Relaxed surfaces of BaCs2 (P63/mmc)

Miller indices refer to the conventional cell with roughly a = 5.0 Å, c = 25.3 Å. A slab's termination, or an adsorbate's site, needn't be the most stable one. Unless it was free, the lattice is the bulk crystal's, which may come from another functional.

A (0001) slab (2 Ba and 4 Cs atoms, net moment 0.6 μB), relaxed in r2SCAN+rVV10:
6
Lattice="4.8745 0 0 -2.4372 4.2214 0 0 0 37.3664" pbc="T T F"
Cs 2.437 1.407 8.19
Ba 0 2.814 12.266
Cs 2.437 1.407 16.343
Cs 0 2.814 21.024
Ba 2.437 1.407 25.1
Cs 0 2.814 29.176

A (20-23) slab (10 Ba and 20 Cs atoms, net moment 4.9 μB), relaxed in r2SCAN+rVV10 with the first 12 atoms held:
30
Lattice="4.8745 0 0 2.4372 52.8732 0 0 0 26.9679" pbc="T T F"
Cs 2.437 22.311 12.24
Ba 4.874 4.882 12.289
Cs 4.874 40.326 12.337
Ba 4.874 18.016 12.63
Cs 2.437 35.445 12.582
Cs 2.437 0.587 12.678
Ba 2.437 30.813 14.338
Cs 4.874 48.242 14.29
Cs 4.874 13.384 14.386
Cs 2.437 8.503 14.631
Cs 4.874 26.518 14.728
Ba 2.437 43.947 14.679
Cs 2.437 42.035 7.726
Cs 4.874 1.05 8.009
Ba 2.437 5.239 8.661
Cs 2.437 48.964 9.441
Cs 2.437 14.575 9.785
Cs 4.874 9.448 10.073
Cs 2.437 27.308 10.272
Ba 4.874 31.49 10.907
Ba 4.874 44.824 10.972
Ba 2.437 4.005 15.996
Ba 2.437 17.339 16.061
Cs 4.874 21.521 16.696
Cs 2.437 39.381 16.895
Cs 4.874 34.254 17.183
Cs 2.437 52.738 17.527
Ba 4.874 43.59 18.307
Cs 2.437 47.778 18.958
Cs 4.874 6.794 19.242

A (10-16) slab (8 Ba and 16 Cs atoms, net moment 4.7 μB), relaxed in r2SCAN+rVV10 with the first 16 atoms held:
24
Lattice="4.8745 0 0 0 36.0602 0 0 0 33.124" pbc="T T F"
Ba 0 0.614 13.056
Cs 0 12.777 13.198
Cs 0 5.492 13.917
Ba 0 17.656 14.058
Cs 0 29.819 14.2
Cs 2.437 21.545 15.92
Ba 2.437 33.709 16.061
Cs 2.437 9.812 16.203
Cs 2.437 2.527 16.921
Ba 2.437 14.69 17.063
Cs 2.437 26.854 17.204
Cs 0 18.58 18.924
Ba 0 30.744 19.066
Cs 0 6.847 19.207
Cs 0 35.622 19.926
Ba 0 11.725 20.068
Cs 0 0.222 7.755
Cs 2.437 8.426 10.39
Ba 2.437 3.34 10.542
Cs 2.437 33.016 10.997
Cs 2.437 15.384 22.127
Ba 2.437 8.999 22.582
Cs 2.437 3.913 22.734
Cs 0 12.117 25.369
